Relaxed structures from a DFT study of an adlayer of SiH on Rh(211)

They can include metastable forms and reference structures, such as a clean host or a free molecule. Learned potentials proposed many of the starting structures, and made any amorphous part.

A slab (H14Rh72Si14), relaxed in rev-vdW-DF2 with the first 36 atoms held:
100
Lattice="10.4379 0 0 -2.0876 10.227 0 0 0 25" pbc="T T F"
Rh 9.394 0.852 6
Rh 7.307 2.557 6
Rh 5.219 4.261 6
Rh 3.131 5.966 6
Rh 1.044 7.67 6
Rh -1.044 9.375 6
Rh 3.479 0 6.778
Rh 1.392 1.704 6.778
Rh -0.696 3.409 6.778
Rh 7.654 5.114 6.778
Rh 5.567 6.818 6.778
Rh 3.479 8.523 6.778
Rh 5.915 0.852 7.556
Rh 3.827 2.557 7.556
Rh 1.74 4.261 7.556
Rh -0.348 5.966 7.556
Rh 8.002 7.67 7.556
Rh 5.915 9.375 7.556
Rh 0 0 8.334
Rh 8.35 1.704 8.334
Rh 6.263 3.409 8.334
Rh 4.175 5.114 8.334
Rh 2.088 6.818 8.334
Rh 0 8.523 8.334
Rh 2.436 0.852 9.112
Rh 0.348 2.557 9.112
Rh 8.698 4.261 9.112
Rh 6.611 5.966 9.112
Rh 4.523 7.67 9.112
Rh 2.436 9.375 9.112
Rh 6.959 0 9.89
Rh 4.871 1.704 9.89
Rh 2.783 3.409 9.89
Rh 0.696 5.114 9.89
Rh -1.392 6.818 9.89
Rh 6.959 8.523 9.89
Rh 9.391 0.855 10.605
Rh 7.31 2.554 10.605
Rh 5.22 4.262 10.613
Rh 3.128 5.968 10.605
Rh 1.047 7.668 10.605
Rh -1.043 9.375 10.613
Rh 1.389 1.706 11.459
Rh -0.688 3.419 11.46
Rh 7.657 5.111 11.459
Rh 5.564 6.82 11.459
Rh 3.487 8.532 11.46
Rh 1.394 10.225 11.459
Rh 5.904 0.853 12.193
Rh 3.819 2.546 12.209
Rh 1.743 4.251 12.193
Rh -0.359 5.966 12.193
Rh 7.994 7.66 12.209
Rh 5.918 9.364 12.193
Rh 10.428 0.011 12.942
Rh 8.369 1.727 12.944
Rh 6.276 3.401 12.942
Rh 4.165 5.125 12.942
Rh 2.106 6.84 12.944
Rh 0.013 8.515 12.942
Rh 2.382 0.787 13.949
Rh 6.557 5.9 13.949
Rh 0.284 2.456 14.046
Rh 8.612 4.178 14.046
Rh 4.459 7.57 14.046
Rh 2.35 9.292 14.046
Rh 6.997 0.047 14.486
Rh 0.734 5.16 14.486
Rh 4.964 1.763 14.688
Rh 2.822 3.511 14.688
Rh -1.299 6.876 14.688
Rh 6.997 8.624 14.688
Si 5.123 4.144 14.913
Si -1.14 9.258 14.913
Si 9.243 0.723 15.03
Si 7.211 2.383 15.03
Si 2.98 5.837 15.029
Si 0.948 7.497 15.029
Si -0.403 3.767 15.842
Si 3.772 8.881 15.842
Si 3.596 0.269 15.94
Si 1.632 1.873 15.94
Si 7.771 5.383 15.941
Si 5.807 6.986 15.941
H 5.355 4.428 16.39
H -0.908 9.542 16.389
H 9.363 1.024 16.503
H 7.482 2.559 16.504
H 3.098 6.139 16.503
H 1.219 7.673 16.503
Si 3.818 2.545 16.603
Si 7.993 7.659 16.602
H 0.891 1.524 17.199
H 7.577 4.586 17.199
H 5.066 6.637 17.199
H 1.314 9.7 17.199
H -0.682 3.426 17.277
H 3.493 8.539 17.277
H 4.273 3.103 17.916
H 8.448 8.217 17.916

A slab (H14Rh72Si14), relaxed in rev-vdW-DF2 with the first 36 atoms held:
100
Lattice="10.4379 0 0 -2.0876 10.227 0 0 0 25" pbc="T T F"
Rh 9.394 0.852 6
Rh 7.307 2.557 6
Rh 5.219 4.261 6
Rh 3.131 5.966 6
Rh 1.044 7.67 6
Rh -1.044 9.375 6
Rh 3.479 0 6.778
Rh 1.392 1.704 6.778
Rh -0.696 3.409 6.778
Rh 7.654 5.114 6.778
Rh 5.567 6.818 6.778
Rh 3.479 8.523 6.778
Rh 5.915 0.852 7.556
Rh 3.827 2.557 7.556
Rh 1.74 4.261 7.556
Rh -0.348 5.966 7.556
Rh 8.002 7.67 7.556
Rh 5.915 9.375 7.556
Rh 0 0 8.334
Rh 8.35 1.704 8.334
Rh 6.263 3.409 8.334
Rh 4.175 5.114 8.334
Rh 2.088 6.818 8.334
Rh 0 8.523 8.334
Rh 2.436 0.852 9.112
Rh 0.348 2.557 9.112
Rh 8.698 4.261 9.112
Rh 6.611 5.966 9.112
Rh 4.523 7.67 9.112
Rh 2.436 9.375 9.112
Rh 6.959 0 9.89
Rh 4.871 1.704 9.89
Rh 2.783 3.409 9.89
Rh 0.696 5.114 9.89
Rh -1.392 6.818 9.89
Rh 6.959 8.523 9.89
Rh 9.4 0.853 10.604
Rh 7.305 2.556 10.613
Rh 5.216 4.257 10.607
Rh 3.131 5.964 10.613
Rh 1.043 7.676 10.604
Rh -1.041 9.379 10.6
Rh 3.483 0.011 11.462
Rh 1.402 1.71 11.462
Rh -0.693 3.405 11.457
Rh 7.658 5.114 11.46
Rh 5.567 6.821 11.46
Rh 3.475 8.524 11.457
Rh 5.906 0.843 12.215
Rh 3.817 2.545 12.221
Rh 1.732 4.25 12.215
Rh -0.345 5.954 12.191
Rh 8.005 7.673 12.167
Rh 5.903 9.376 12.191
Rh 0.024 0.016 12.933
Rh 8.354 1.703 12.938
Rh 6.259 3.417 12.947
Rh 4.183 5.112 12.947
Rh 2.086 6.822 12.938
Rh 0.011 8.549 12.933
Rh 0.264 2.451 13.996
Rh 8.674 4.201 13.992
Rh 6.53 5.867 14.026
Rh 4.469 7.634 13.992
Rh 2.348 9.271 13.996
Rh 2.367 0.768 14.068
Rh -1.353 6.878 14.496
Rh 7.01 8.572 14.495
Rh 7.053 0.071 14.691
Rh 4.912 1.795 14.672
Rh 2.864 3.468 14.672
Rh 0.747 5.22 14.691
Si 7.221 2.465 14.926
Si 3.059 5.864 14.926
Si 9.294 0.671 15.017
Si 0.886 7.536 15.016
Si -1.187 9.2 15.008
Si 5.116 4.135 15.055
Si 7.964 5.455 15.831
Si 5.84 7.19 15.831
Si 3.707 0.175 15.947
Si 1.517 1.962 15.947
Si -0.447 3.586 15.943
Si 3.603 8.801 15.943
H 7.39 2.798 16.395
H 3.351 6.096 16.395
H 9.539 0.871 16.495
H 5.329 4.396 16.53
H 1.034 7.816 16.495
H -1.014 9.411 16.49
Si 5.899 0.847 16.601
Si 1.738 4.245 16.601
H 1.315 1.2 17.221
H 9.236 3.244 17.194
H 3.419 7.994 17.194
H 0.913 10.051 17.221
H 7.648 5.085 17.253
H 5.54 6.806 17.253
H 6.346 1.423 17.909
H 2.213 4.798 17.909

A slab (H14Rh72Si14), relaxed in rev-vdW-DF2 with the first 36 atoms held:
100
Lattice="10.4379 0 0 -2.0876 10.227 0 0 0 25" pbc="T T F"
Rh 9.394 0.852 6
Rh 7.307 2.557 6
Rh 5.219 4.261 6
Rh 3.131 5.966 6
Rh 1.044 7.67 6
Rh -1.044 9.375 6
Rh 3.479 0 6.778
Rh 1.392 1.704 6.778
Rh -0.696 3.409 6.778
Rh 7.654 5.114 6.778
Rh 5.567 6.818 6.778
Rh 3.479 8.523 6.778
Rh 5.915 0.852 7.556
Rh 3.827 2.557 7.556
Rh 1.74 4.261 7.556
Rh -0.348 5.966 7.556
Rh 8.002 7.67 7.556
Rh 5.915 9.375 7.556
Rh 0 0 8.334
Rh 8.35 1.704 8.334
Rh 6.263 3.409 8.334
Rh 4.175 5.114 8.334
Rh 2.088 6.818 8.334
Rh 0 8.523 8.334
Rh 2.436 0.852 9.112
Rh 0.348 2.557 9.112
Rh 8.698 4.261 9.112
Rh 6.611 5.966 9.112
Rh 4.523 7.67 9.112
Rh 2.436 9.375 9.112
Rh 6.959 0 9.89
Rh 4.871 1.704 9.89
Rh 2.783 3.409 9.89
Rh 0.696 5.114 9.89
Rh -1.392 6.818 9.89
Rh 6.959 8.523 9.89
Rh 9.387 0.843 10.602
Rh 7.297 2.552 10.606
Rh 5.211 4.264 10.614
Rh 3.133 5.968 10.622
Rh 1.048 7.663 10.614
Rh -1.046 9.365 10.606
Rh 1.39 1.706 11.429
Rh -0.694 3.408 11.429
Rh 7.641 5.121 11.45
Rh 1.402 10.216 11.45
Rh 5.557 6.816 11.482
Rh 3.48 8.512 11.482
Rh 5.908 0.829 12.213
Rh 3.82 2.544 12.177
Rh 1.738 4.259 12.189
Rh -0.359 5.956 12.177
Rh 7.981 7.658 12.213
Rh 5.891 9.346 12.233
Rh 10.435 -0.001 12.923
Rh 8.351 1.702 12.923
Rh 6.255 3.437 12.953
Rh 4.176 5.133 13.007
Rh 2.106 6.822 13.007
Rh 0.029 8.52 12.953
Rh 2.389 0.78 13.809
Rh 0.289 2.483 13.846
Rh 8.636 4.202 13.809
Rh 6.551 5.922 14
Rh 2.405 9.307 14.001
Rh 4.452 7.584 14.201
Rh 4.943 1.757 14.586
Rh 2.816 3.405 14.614
Rh 0.684 5.144 14.613
Rh -1.354 6.9 14.585
Rh 7.091 0.154 14.722
Rh 7.084 8.683 14.725
Si 9.399 0.858 15.013
Si 7.277 2.545 14.977
Si 5.131 4.124 15.001
Si 2.967 5.765 15.048
Si 0.927 7.556 15.001
Si -1.049 9.344 14.977
Si 3.065 1.432 15.897
Si 0.926 3.266 15.941
Si 9.138 4.995 15.897
Si 5.682 6.842 16.141
Si 3.481 8.636 16.145
H 7.449 2.848 16.444
H -0.786 9.572 16.444
Si 5.58 0.677 16.539
H 9.633 1.15 16.478
H 5.426 4.272 16.468
H 3.086 5.915 16.531
Si 7.9 7.306 16.541
H 1.011 7.873 16.469
Si 5.802 9.24 16.65
H 4.939 6.159 17.25
H 2.692 1.016 17.291
H 0.584 2.85 17.343
H 8.805 4.545 17.29
H 2.961 7.775 17.255
H 6.052 1.346 17.802
H 8.465 7.904 17.801
H 6.344 9.903 17.883

A slab (H14Rh72Si14), relaxed in rev-vdW-DF2 with the first 36 atoms held:
100
Lattice="10.4379 0 0 -2.0876 10.227 0 0 0 25" pbc="T T F"
Rh 9.394 0.852 6
Rh 7.307 2.557 6
Rh 5.219 4.261 6
Rh 3.131 5.966 6
Rh 1.044 7.67 6
Rh -1.044 9.375 6
Rh 3.479 0 6.778
Rh 1.392 1.704 6.778
Rh -0.696 3.409 6.778
Rh 7.654 5.114 6.778
Rh 5.567 6.818 6.778
Rh 3.479 8.523 6.778
Rh 5.915 0.852 7.556
Rh 3.827 2.557 7.556
Rh 1.74 4.261 7.556
Rh -0.348 5.966 7.556
Rh 8.002 7.67 7.556
Rh 5.915 9.375 7.556
Rh 0 0 8.334
Rh 8.35 1.704 8.334
Rh 6.263 3.409 8.334
Rh 4.175 5.114 8.334
Rh 2.088 6.818 8.334
Rh 0 8.523 8.334
Rh 2.436 0.852 9.112
Rh 0.348 2.557 9.112
Rh 8.698 4.261 9.112
Rh 6.611 5.966 9.112
Rh 4.523 7.67 9.112
Rh 2.436 9.375 9.112
Rh 6.959 0 9.89
Rh 4.871 1.704 9.89
Rh 2.783 3.409 9.89
Rh 0.696 5.114 9.89
Rh -1.392 6.818 9.89
Rh 6.959 8.523 9.89
Rh 9.388 0.853 10.616
Rh 7.312 2.554 10.614
Rh 5.218 4.258 10.607
Rh 3.125 5.958 10.602
Rh 1.041 7.661 10.605
Rh -1.052 9.374 10.605
Rh 3.478 0.002 11.426
Rh 3.485 8.521 11.438
Rh 1.386 1.71 11.459
Rh 9.732 3.401 11.484
Rh 7.656 5.114 11.461
Rh 5.569 6.811 11.451
Rh 5.907 0.846 12.18
Rh 3.82 2.547 12.207
Rh 1.717 4.249 12.216
Rh -0.367 5.948 12.226
Rh 7.991 7.655 12.207
Rh 5.908 9.362 12.188
Rh 6.285 3.424 12.943
Rh 4.18 5.116 12.94
Rh 2.087 6.812 12.93
Rh -0.002 8.535 12.925
Rh 0.001 0.021 12.964
Rh 8.352 1.702 13.009
Rh 2.376 9.33 13.807
Rh 2.406 0.805 13.882
Rh 6.596 5.922 13.921
Rh 4.452 7.564 13.867
Rh 0.318 2.502 14.067
Rh 8.618 4.197 14.074
Rh 4.945 1.81 14.631
Rh 7.001 8.579 14.606
Rh 4.848 10.199 14.618
Rh 2.839 3.517 14.668
Rh 0.813 5.228 14.695
Rh -1.285 6.96 14.722
Si 5.142 4.228 14.942
Si 9.253 0.694 15.005
Si 7.205 2.375 15.013
Si 1.044 7.653 14.957
Si -1.089 9.316 14.967
Si 3.085 5.898 15.053
Si 1.677 1.747 15.904
Si 5.114 8.274 15.937
Si 2.873 10.121 15.909
Si -0.52 3.665 15.952
Si 7.72 5.252 16.085
H 5.236 4.598 16.403
H 1.312 7.945 16.416
H -0.868 9.563 16.442
H 9.404 0.945 16.477
H 7.493 2.467 16.484
H 3.318 6.183 16.518
Si 3.801 2.379 16.553
Si -0.368 5.918 16.632
Si 7.627 7.498 16.559
H 0.9 1.399 17.139
H 9.686 2.906 17.223
H 7.188 4.356 17.166
H 4.745 7.893 17.342
H 2.527 9.677 17.3
H 4.325 2.987 17.825
H 8.158 8.163 17.801
H 0.121 6.567 17.892

A slab (H16Rh72Si16), relaxed in rev-vdW-DF2 with the first 36 atoms held:
104
Lattice="10.4379 0 0 -2.0876 10.227 0 0 0 25" pbc="T T F"
Rh 9.394 0.852 6
Rh 7.307 2.557 6
Rh 5.219 4.261 6
Rh 3.131 5.966 6
Rh 1.044 7.67 6
Rh -1.044 9.375 6
Rh 3.479 0 6.778
Rh 1.392 1.704 6.778
Rh -0.696 3.409 6.778
Rh 7.654 5.114 6.778
Rh 5.567 6.818 6.778
Rh 3.479 8.523 6.778
Rh 5.915 0.852 7.556
Rh 3.827 2.557 7.556
Rh 1.74 4.261 7.556
Rh -0.348 5.966 7.556
Rh 8.002 7.67 7.556
Rh 5.915 9.375 7.556
Rh 0 0 8.334
Rh 8.35 1.704 8.334
Rh 6.263 3.409 8.334
Rh 4.175 5.114 8.334
Rh 2.088 6.818 8.334
Rh 0 8.523 8.334
Rh 2.436 0.852 9.112
Rh 0.348 2.557 9.112
Rh 8.698 4.261 9.112
Rh 6.611 5.966 9.112
Rh 4.523 7.67 9.112
Rh 2.436 9.375 9.112
Rh 6.959 0 9.89
Rh 4.871 1.704 9.89
Rh 2.783 3.409 9.89
Rh 0.696 5.114 9.89
Rh -1.392 6.818 9.89
Rh 6.959 8.523 9.89
Rh 9.386 0.852 10.602
Rh 7.305 2.557 10.599
Rh 5.22 4.263 10.604
Rh 3.131 5.964 10.599
Rh 1.045 7.662 10.602
Rh -1.047 9.371 10.601
Rh 1.389 1.709 11.448
Rh 1.396 10.225 11.447
Rh -0.695 3.413 11.461
Rh 7.657 5.118 11.47
Rh 5.571 6.821 11.47
Rh 3.482 8.524 11.461
Rh 5.912 0.845 12.203
Rh 3.826 2.555 12.194
Rh 1.733 4.256 12.203
Rh -0.362 5.958 12.209
Rh 7.988 7.653 12.215
Rh 5.91 9.36 12.209
Rh 0.001 0.009 12.928
Rh 8.357 1.724 12.938
Rh 6.279 3.428 12.928
Rh 4.191 5.133 12.928
Rh 2.105 6.828 12.937
Rh 0.008 8.525 12.928
Rh 2.391 0.798 13.923
Rh 0.324 2.524 13.991
Rh 8.605 4.179 14.037
Rh 4.461 7.562 14.036
Rh 2.407 9.344 13.99
Rh 6.579 5.927 14.074
Rh 7.001 0.08 14.63
Rh 4.97 1.783 14.642
Rh 2.842 3.524 14.645
Rh 0.766 5.172 14.63
Rh -1.296 6.938 14.747
Rh 7.056 8.641 14.747
Si 9.315 0.785 14.916
Si 5.144 4.169 14.905
Si 0.993 7.579 14.916
Si -1.098 9.308 14.936
Si 7.208 2.411 15.017
Si 3.008 5.842 15.017
Si 3.624 0.29 15.892
Si 1.647 1.904 15.892
Si -0.56 3.647 15.92
Si 3.686 8.703 15.92
Si 7.809 5.266 16.082
Si 5.685 7 16.082
H 9.501 1.066 16.388
H 5.308 4.367 16.398
H 1.232 7.819 16.387
H -0.876 9.581 16.408
H 7.428 2.568 16.501
H 3.118 6.09 16.501
Si 3.839 2.572 16.562
Si -0.307 5.868 16.625
Si 5.811 9.396 16.625
Si 7.93 7.583 16.705
H 0.935 1.519 17.156
H 9.685 2.877 17.19
H 7.156 4.513 17.203
H 5.076 6.21 17.203
H 2.972 8.36 17.19
H 1.303 9.743 17.156
H 4.273 3.099 17.896
H 0.219 6.466 17.894
H 8.495 8.275 17.907
H 6.292 10.031 17.893

A slab (H16Rh72Si16), relaxed in rev-vdW-DF2 with the first 36 atoms held:
104
Lattice="10.4379 0 0 -2.0876 10.227 0 0 0 25" pbc="T T F"
Rh 9.394 0.852 6
Rh 7.307 2.557 6
Rh 5.219 4.261 6
Rh 3.131 5.966 6
Rh 1.044 7.67 6
Rh -1.044 9.375 6
Rh 3.479 0 6.778
Rh 1.392 1.704 6.778
Rh -0.696 3.409 6.778
Rh 7.654 5.114 6.778
Rh 5.567 6.818 6.778
Rh 3.479 8.523 6.778
Rh 5.915 0.852 7.556
Rh 3.827 2.557 7.556
Rh 1.74 4.261 7.556
Rh -0.348 5.966 7.556
Rh 8.002 7.67 7.556
Rh 5.915 9.375 7.556
Rh 0 0 8.334
Rh 8.35 1.704 8.334
Rh 6.263 3.409 8.334
Rh 4.175 5.114 8.334
Rh 2.088 6.818 8.334
Rh 0 8.523 8.334
Rh 2.436 0.852 9.112
Rh 0.348 2.557 9.112
Rh 8.698 4.261 9.112
Rh 6.611 5.966 9.112
Rh 4.523 7.67 9.112
Rh 2.436 9.375 9.112
Rh 6.959 0 9.89
Rh 4.871 1.704 9.89
Rh 2.783 3.409 9.89
Rh 0.696 5.114 9.89
Rh -1.392 6.818 9.89
Rh 6.959 8.523 9.89
Rh 9.389 0.846 10.6
Rh 7.309 2.552 10.605
Rh 5.214 4.263 10.605
Rh 3.126 5.959 10.6
Rh 1.046 7.665 10.605
Rh -1.049 9.376 10.605
Rh 3.479 0 11.451
Rh 1.391 1.707 11.464
Rh -0.693 3.409 11.464
Rh 7.655 5.113 11.451
Rh 5.566 6.821 11.464
Rh 3.482 8.522 11.464
Rh 5.902 0.846 12.204
Rh 3.823 2.543 12.205
Rh 1.731 4.25 12.211
Rh -0.361 5.959 12.204
Rh 7.999 7.656 12.204
Rh 5.906 9.363 12.211
Rh 0.001 0.017 12.941
Rh 8.367 1.71 12.94
Rh 6.271 3.42 12.925
Rh 4.177 5.13 12.941
Rh 2.104 6.823 12.941
Rh 0.008 8.533 12.925
Rh 2.413 0.791 13.985
Rh 8.644 4.227 13.986
Rh 6.589 5.905 13.985
Rh 4.453 7.583 14.05
Rh 2.381 9.341 13.986
Rh 0.277 2.469 14.051
Rh 7.029 0.045 14.634
Rh 2.812 3.487 14.635
Rh 0.766 5.158 14.634
Rh 6.988 8.601 14.635
Rh 4.993 1.854 14.768
Rh -1.27 6.968 14.769
Si 7.275 2.45 14.922
Si 5.122 4.209 14.922
Si 1.013 7.564 14.922
Si -1.141 9.323 14.922
Si 9.275 0.708 15.018
Si 3.012 5.821 15.017
Si 1.608 1.861 15.922
Si -0.582 3.652 15.922
Si 5.783 6.975 15.921
Si 3.595 8.765 15.921
Si 3.64 0.195 16.045
Si 7.817 5.309 16.045
H 7.597 2.606 16.392
H 5.208 4.557 16.392
H 1.338 7.717 16.392
H -1.054 9.669 16.393
H 9.451 0.924 16.499
H 3.189 6.038 16.498
Si 5.959 0.755 16.631
Si 3.723 2.58 16.631
Si -0.303 5.87 16.631
Si 7.898 7.695 16.631
H 7.156 4.506 17.132
H 0.894 9.616 17.131
H 0.901 1.503 17.195
H 9.649 2.891 17.196
H 5.078 6.617 17.195
H 3.389 8.006 17.197
H 6.462 1.349 17.911
H 4.206 3.188 17.912
H 0.199 6.463 17.912
H 8.38 8.305 17.912

A slab (H16Rh72Si16), relaxed in rev-vdW-DF2 with the first 36 atoms held:
104
Lattice="10.4379 0 0 -2.0876 10.227 0 0 0 25" pbc="T T F"
Rh 9.394 0.852 6
Rh 7.307 2.557 6
Rh 5.219 4.261 6
Rh 3.131 5.966 6
Rh 1.044 7.67 6
Rh -1.044 9.375 6
Rh 3.479 0 6.778
Rh 1.392 1.704 6.778
Rh -0.696 3.409 6.778
Rh 7.654 5.114 6.778
Rh 5.567 6.818 6.778
Rh 3.479 8.523 6.778
Rh 5.915 0.852 7.556
Rh 3.827 2.557 7.556
Rh 1.74 4.261 7.556
Rh -0.348 5.966 7.556
Rh 8.002 7.67 7.556
Rh 5.915 9.375 7.556
Rh 0 0 8.334
Rh 8.35 1.704 8.334
Rh 6.263 3.409 8.334
Rh 4.175 5.114 8.334
Rh 2.088 6.818 8.334
Rh 0 8.523 8.334
Rh 2.436 0.852 9.112
Rh 0.348 2.557 9.112
Rh 8.698 4.261 9.112
Rh 6.611 5.966 9.112
Rh 4.523 7.67 9.112
Rh 2.436 9.375 9.112
Rh 6.959 0 9.89
Rh 4.871 1.704 9.89
Rh 2.783 3.409 9.89
Rh 0.696 5.114 9.89
Rh -1.392 6.818 9.89
Rh 6.959 8.523 9.89
Rh 9.394 0.85 10.598
Rh 7.303 2.558 10.604
Rh 5.218 4.26 10.603
Rh 3.133 5.963 10.604
Rh 1.042 7.67 10.597
Rh -1.046 9.372 10.602
Rh 3.475 -0.001 11.464
Rh 1.391 1.7 11.465
Rh -0.694 3.41 11.458
Rh 7.657 5.118 11.463
Rh 5.571 6.821 11.463
Rh 3.48 8.525 11.458
Rh 5.909 0.849 12.201
Rh 3.823 2.551 12.203
Rh 1.737 4.255 12.2
Rh -0.364 5.956 12.209
Rh 7.994 7.66 12.211
Rh 5.909 9.357 12.209
Rh 8.358 1.712 12.92
Rh 6.275 3.441 12.942
Rh 4.204 5.132 12.943
Rh 2.093 6.827 12.92
Rh -0.005 8.526 12.929
Rh -2.085 10.222 12.929
Rh 2.402 0.811 14.001
Rh 0.264 2.451 13.986
Rh 8.67 4.235 14.013
Rh 4.504 7.638 14.013
Rh 2.349 9.272 13.986
Rh 6.569 5.913 14.064
Rh 7.035 0.069 14.627
Rh 4.919 1.797 14.647
Rh 2.861 3.472 14.643
Rh 0.749 5.204 14.629
Rh -1.279 6.923 14.698
Rh 7.041 8.654 14.705
Si 7.228 2.456 14.891
Si 3.049 5.869 14.891
Si 9.28 0.749 15.005
Si 5.106 4.127 15.002
Si 0.964 7.539 15.005
Si -1.12 9.28 14.957
Si 3.718 0.196 15.92
Si 1.534 1.977 15.92
Si -0.448 3.615 15.926
Si 3.628 8.807 15.925
Si 7.808 5.293 15.961
Si 5.721 7.008 15.959
H 7.49 2.647 16.368
H 3.195 6.158 16.368
H -0.878 9.577 16.422
H 9.42 1.033 16.49
H 5.254 4.328 16.484
H 1.214 7.735 16.49
Si 5.921 0.857 16.567
Si 1.744 4.267 16.567
H 7.255 4.443 17.072
H 5 6.316 17.083
Si 8.964 7.052 17.063
Si 7.239 8.481 17.062
H 1.317 1.214 17.192
H 9.251 3.332 17.206
H 3.492 8.026 17.203
H 0.927 10.058 17.193
H 6.392 1.41 17.878
H 2.197 4.835 17.877
H -0.39 6.808 18.073
H 6.796 9.5 18.073

A slab (H16Rh72Si16), relaxed in rev-vdW-DF2 with the first 36 atoms held:
104
Lattice="10.4379 0 0 -2.0876 10.227 0 0 0 25" pbc="T T F"
Rh 9.394 0.852 6
Rh 7.307 2.557 6
Rh 5.219 4.261 6
Rh 3.131 5.966 6
Rh 1.044 7.67 6
Rh -1.044 9.375 6
Rh 3.479 0 6.778
Rh 1.392 1.704 6.778
Rh -0.696 3.409 6.778
Rh 7.654 5.114 6.778
Rh 5.567 6.818 6.778
Rh 3.479 8.523 6.778
Rh 5.915 0.852 7.556
Rh 3.827 2.557 7.556
Rh 1.74 4.261 7.556
Rh -0.348 5.966 7.556
Rh 8.002 7.67 7.556
Rh 5.915 9.375 7.556
Rh 0 0 8.334
Rh 8.35 1.704 8.334
Rh 6.263 3.409 8.334
Rh 4.175 5.114 8.334
Rh 2.088 6.818 8.334
Rh 0 8.523 8.334
Rh 2.436 0.852 9.112
Rh 0.348 2.557 9.112
Rh 8.698 4.261 9.112
Rh 6.611 5.966 9.112
Rh 4.523 7.67 9.112
Rh 2.436 9.375 9.112
Rh 6.959 0 9.89
Rh 4.871 1.704 9.89
Rh 2.783 3.409 9.89
Rh 0.696 5.114 9.89
Rh -1.392 6.818 9.89
Rh 6.959 8.523 9.89
Rh 9.391 0.859 10.601
Rh 7.314 2.555 10.601
Rh 5.224 4.255 10.607
Rh 3.126 5.957 10.602
Rh 1.037 7.663 10.602
Rh -1.051 9.378 10.607
Rh 3.473 0.001 11.45
Rh 5.569 6.812 11.45
Rh 1.385 1.711 11.472
Rh -0.689 3.417 11.478
Rh 7.662 5.108 11.472
Rh 3.479 8.522 11.452
Rh 5.902 0.862 12.175
Rh 3.812 2.547 12.204
Rh 1.721 4.241 12.218
Rh -0.364 5.944 12.218
Rh 7.996 7.654 12.204
Rh 5.926 9.364 12.175
Rh -0.006 0.028 12.937
Rh 8.383 1.745 12.944
Rh 6.291 3.409 12.937
Rh 4.177 5.118 12.933
Rh 2.085 6.814 12.937
Rh 0.004 8.525 12.933
Rh 2.371 0.811 13.977
Rh 6.583 5.895 13.978
Rh 4.493 7.609 13.97
Rh 2.382 9.333 13.97
Rh 0.258 2.446 14.158
Rh 8.608 4.151 14.159
Rh 7.004 0.055 14.443
Rh 4.957 1.762 14.649
Rh 6.997 8.618 14.649
Rh 2.859 3.519 14.735
Rh 0.765 5.199 14.733
Rh -1.299 6.914 14.735
Si 5.147 4.15 14.905
Si 3.055 5.899 14.94
Si 0.994 7.582 14.94
Si -1.139 9.282 14.905
Si 9.233 0.699 15.038
Si 7.189 2.368 15.039
Si 3.781 8.892 15.79
Si 3.595 0.247 15.905
Si 5.786 6.981 15.905
Si 1.537 1.831 16.1
Si 7.75 5.281 16.101
Si -0.599 3.527 16.153
H 5.307 4.437 16.382
H 3.219 6.223 16.405
H 1.278 7.808 16.405
H -0.889 9.495 16.382
H 9.294 0.881 16.531
H 7.354 2.464 16.531
Si 3.856 2.46 16.622
Si 7.902 7.679 16.622
Si 1.658 4.15 16.697
Si -0.441 5.864 16.696
H 0.893 1.062 17.217
H 7.124 4.497 17.218
H 5.041 6.644 17.163
H 3.48 8.524 17.215
H 1.327 9.676 17.163
H 9.232 2.785 17.302
H 4.361 3.054 17.9
H 2.23 4.831 17.902
H 0.112 6.56 17.902
H 8.384 8.293 17.9
